Relaxed surfaces of Ba2TlGa3Te2Se6 (P2/m)

Miller indices refer to the conventional cell with roughly a = 6.5 Å, b = 11.8 Å, c = 11.8 Å, beta = 90.3°. A slab's termination, or an adsorbate's site, needn't be the most stable one. Unless it was free, the lattice is the bulk crystal's, which may come from another functional.

A (011) slab (8 Ba, 12 Ga, 24 Se, 8 Te and 4 Tl atoms), relaxed in r2SCAN with the first 24 atoms held:
56
Lattice="6.4872 0 0 -0.0501 16.6545 0 0 0 31.2441" pbc="T T F"
Se 0.067 2.866 12.432
Se 3.219 5.451 12.419
Se 6.349 11.184 12.422
Se 3.194 13.768 12.43
Ga 4.837 4.077 13.647
Ba 4.834 8.308 13.553
Ga 1.58 12.409 13.652
Ga 1.6 4.218 13.789
Ga 4.807 12.541 13.784
Ba 1.553 16.642 13.883
Se 3.219 2.844 15.017
Se 6.37 5.429 15.004
Se 3.194 11.182 15.006
Se 0.038 13.766 15.014
Te 3.256 6.648 16.228
Te 6.437 9.956 16.227
Se 6.462 1.26 16.594
Se 3.087 15.342 16.597
Tl 1.566 8.23 17.816
Ga 4.796 16.551 17.81
Ba 4.834 3.967 17.877
Tl 4.821 8.36 17.947
Ba 1.553 12.623 17.886
Ga 1.591 0.039 17.953
Te 0.311 1.733 7.616
Te 3.615 14.948 7.593
Se 2.913 7.052 8.319
Se 6.205 9.646 8.364
Tl 1.789 16.455 9.131
Tl 5.086 0.193 9.279
Ga 4.61 8.252 9.537
Ga 1.37 8.401 9.619
Ba 1.529 4.338 9.779
Ba 4.688 12.302 9.788
Se 6.268 6.987 10.85
Se 3.072 9.593 10.927
Te 3.272 1.539 11.017
Te 0.069 15.06 10.975
Se 3.303 1.253 19.157
Se 6.409 15.323 19.155
Te 6.445 6.632 19.537
Te 3.126 9.949 19.54
Se -0.003 2.718 20.725
Se 3.291 5.381 20.796
Se 6.376 11.182 20.803
Se 3.061 13.853 20.77
Ba 4.792 16.604 21.806
Ga 1.71 3.948 22.004
Ga 4.66 12.451 22.03
Ga 4.947 4.093 22.083
Ba 1.554 8.286 22.095
Ga 1.41 12.602 22.106
Se 3.362 2.662 23.236
Se 0.17 5.306 23.307
Se 2.996 11.229 23.324
Se 6.195 13.872 23.267

A (11-3) slab (16 Ba, 24 Ga, 48 Se, 16 Te and 8 Tl atoms), relaxed in r2SCAN with the first 56 atoms held:
112
Lattice="13.4651 0 0 -4.113 20.6759 0 0 0 27.2717" pbc="T T F"
Tl 11.094 3.081 11.139
Ga 2.306 13.417 11.132
Ba 8.115 18.537 11.142
Ga 4.36 3.185 11.293
Ba 3.433 8.325 11.344
Ga 9.037 13.529 11.298
Te 8.261 2.898 11.378
Se 1.984 2.692 11.52
Se -0.086 13.036 11.516
Se 6.66 13.03 11.52
Te 4.67 19.025 11.685
Se 5.188 5.411 11.865
Se 3.045 15.611 11.944
Se 9.861 15.735 11.856
Se 0.008 9.003 12.096
Se 6.657 8.878 12.184
Se -2.135 19.202 12.175
Te 11.848 5.588 12.355
Se 5.182 1.245 12.52
Se 3.139 11.577 12.524
Se 9.858 11.583 12.52
Ga 2.806 0.752 12.747
Te 12.37 1.039 12.662
Ga 7.481 11.085 12.742
Ba -0.38 16.288 12.696
Tl 9.537 0.856 12.901
Ba 8.403 6.077 12.898
Ga 0.747 11.197 12.909
Ga -0.819 8.74 14.363
Ba 4.989 13.86 14.374
Tl 3.856 19.08 14.371
Ga 5.912 8.852 14.53
Ga -2.878 19.184 14.524
Ba 0.307 3.648 14.576
Te 1.023 18.897 14.61
Se 10.253 8.359 14.748
Se 3.535 8.353 14.752
Se 8.21 18.691 14.752
Te 1.545 14.348 14.916
Se 2.063 0.734 15.097
Se 6.736 11.058 15.088
Se -0.081 10.934 15.176
Se 10.348 4.326 15.328
Se 3.532 4.202 15.416
Se 8.204 14.526 15.406
Te 8.723 0.911 15.587
Se 0.014 6.9 15.756
Se 6.732 6.907 15.751
Se -2.056 17.244 15.751
Ba 9.96 11.611 15.927
Te 5.131 17.039 15.894
Ga 4.355 6.408 15.974
Ga 9.032 16.751 15.979
Ba 5.278 1.4 16.13
Ga 11.086 6.52 16.14
Tl 2.299 16.856 16.133
Te 11.539 7.711 7.753
Tl 0.845 8.169 7.929
Se 2.994 17.626 8.268
Ba 1.885 2.411 8.367
Te 11.874 3.091 8.383
Ba 6.391 12.831 8.409
Se 9.783 17.738 8.364
Se 5.123 7.517 8.477
Ga 5.265 18.175 8.485
Se -0.444 20.384 8.481
Te 1.86 10.538 8.641
Se 6.15 20.244 8.596
Se 8.316 10.235 8.687
Ga -1.435 18.357 8.797
Se 5.117 3.257 8.938
Ga 7.357 8.176 8.918
Se 9.737 13.549 8.945
Se 3.176 13.612 8.875
Te 1.953 5.834 9.161
Se 6.254 16.141 9.291
Se -0.498 16.257 9.355
Ba 6.811 0.226 9.511
Tl -0.934 5.66 9.512
Se 8.317 6.081 9.473
Ga -2.874 15.758 9.517
Ga 5.944 5.499 9.557
Ga 3.812 15.794 9.649
Ba -1.836 10.718 9.743
Ba 1.763 9.219 17.529
Ga 9.581 4.143 17.623
Ga 7.449 14.437 17.715
Ga 2.801 4.179 17.754
Se 5.076 13.855 17.799
Tl 0.861 14.277 17.76
Ba 6.582 19.711 17.761
Se 0.426 3.679 17.917
Se 7.139 3.796 17.981
Te -2.025 14.102 18.111
Se 3.655 6.388 18.326
Se 8.276 16.679 18.334
Se 10.217 6.324 18.397
Ga 6.036 11.76 18.354
Ga 1.362 1.579 18.474
Te 11.533 9.399 18.631
Se 5.077 9.702 18.585
Se 3.13 20.369 18.676
Ga 8.127 1.762 18.787
Se 8.269 12.419 18.795
Se -3.741 20.229 18.791
Se 3.609 2.198 18.908
Ba 7.001 7.106 18.863
Te 1.519 16.846 18.888
Ba -1.957 17.526 18.905
Se 10.398 2.31 19.004
Tl -0.917 11.767 19.343
Te 1.854 12.225 19.518

A (011) slab (16 Ba, 24 Ga, 48 Se, 16 Te and 8 Tl atoms), relaxed in r2SCAN with the first 56 atoms held:
112
Lattice="6.4872 0 0 -0.1002 33.3091 0 0 0 32.4556" pbc="T T F"
Se 0.067 2.866 12.432
Se 3.219 5.451 12.419
Se 6.349 11.184 12.422
Se 3.194 13.768 12.43
Se 0.017 19.521 12.432
Se 3.168 22.106 12.419
Se 6.299 27.838 12.422
Se 3.143 30.422 12.43
Ga 4.837 4.077 13.647
Ba 4.834 8.308 13.553
Ga 4.787 20.731 13.647
Ba 4.784 24.962 13.553
Ga 1.58 12.409 13.652
Ga 1.53 29.063 13.652
Ga 1.6 4.218 13.789
Ga 4.807 12.541 13.784
Ga 1.55 20.873 13.789
Ga 4.757 29.195 13.784
Ba 1.553 16.642 13.883
Ba 1.503 33.296 13.883
Se 3.219 2.844 15.017
Se 6.37 5.429 15.004
Se 3.194 11.182 15.006
Se 0.038 13.766 15.014
Se 3.168 19.498 15.017
Se 6.32 22.083 15.004
Se 3.143 27.836 15.006
Se -0.012 30.42 15.014
Te 3.256 6.648 16.228
Te 6.437 9.956 16.227
Te 3.206 23.303 16.228
Te 6.387 26.61 16.227
Se 6.462 1.26 16.594
Se 3.087 15.342 16.597
Se 6.412 17.915 16.594
Se 3.037 31.997 16.597
Tl 1.566 8.23 17.816
Ga 4.796 16.551 17.81
Tl 1.516 24.884 17.816
Ga 4.746 33.206 17.81
Ba 4.834 3.967 17.877
Tl 4.821 8.36 17.947
Ba 1.553 12.623 17.886
Ba 4.784 20.621 17.877
Tl 4.771 25.015 17.947
Ba 1.503 29.278 17.886
Ga 1.591 0.039 17.953
Ga 1.541 16.693 17.953
Se 3.3 1.248 19.167
Se 6.412 15.33 19.169
Se 3.25 17.902 19.167
Se 6.362 31.984 19.169
Te 6.437 6.634 19.536
Te 3.131 9.942 19.535
Te 6.387 23.289 19.536
Te 3.081 26.596 19.535
Te 0.312 1.738 7.628
Te 3.563 31.602 7.602
Se 2.948 7.054 8.322
Se 2.873 23.698 8.306
Se 6.244 9.652 8.354
Se 6.162 26.297 8.351
Tl 1.741 33.113 9.144
Tl 5.086 0.192 9.288
Ga 4.642 8.265 9.535
Ga 4.57 24.901 9.526
Ga 1.408 8.41 9.618
Tl 2.783 15.378 9.556
Tl 6.017 17.888 9.619
Ga 1.323 25.046 9.608
Ba 1.538 4.34 9.779
Ba 4.641 28.95 9.796
Ba 4.855 12.326 9.871
Ba 1.611 20.993 9.877
Te 6.429 15.169 10.84
Te 3.085 18.086 10.795
Se 6.223 23.632 10.834
Se 6.299 7.005 10.851
Se 3.108 9.615 10.913
Se 3.026 26.238 10.911
Te 3.275 1.545 11.023
Te 0.02 31.715 10.977
Se -0.046 19.375 20.72
Se 6.33 11.289 20.772
Se 3.028 13.919 20.76
Se 3.245 22.022 20.793
Se -0.062 27.739 20.766
Se 3.126 30.373 20.771
Se 2.936 5.606 20.966
Se 6.111 2.987 21.184
Ba 4.8 16.661 21.81
Ga 4.614 12.535 22.03
Ga 1.663 20.6 22.009
Ga 4.726 28.975 22.049
Ba 4.907 32.994 21.977
Ba 1.327 8.557 22.122
Ga 1.376 12.694 22.101
Ga 4.901 20.747 22.086
Ba 1.536 24.914 22.101
Ga 1.486 29.121 22.116
Ga 1.242 4.458 22.29
Ga 4.564 4.46 22.349
Se 3.316 19.32 23.248
Se 2.953 11.319 23.332
Se 6.157 13.92 23.29
Se 0.122 21.943 23.32
Se 3.067 27.731 23.324
Se 6.288 30.31 23.344
Te 2.099 0.889 23.439
Se 6.181 5.854 23.505
Se 2.84 3.45 23.877
Te 3.459 32.704 25.059
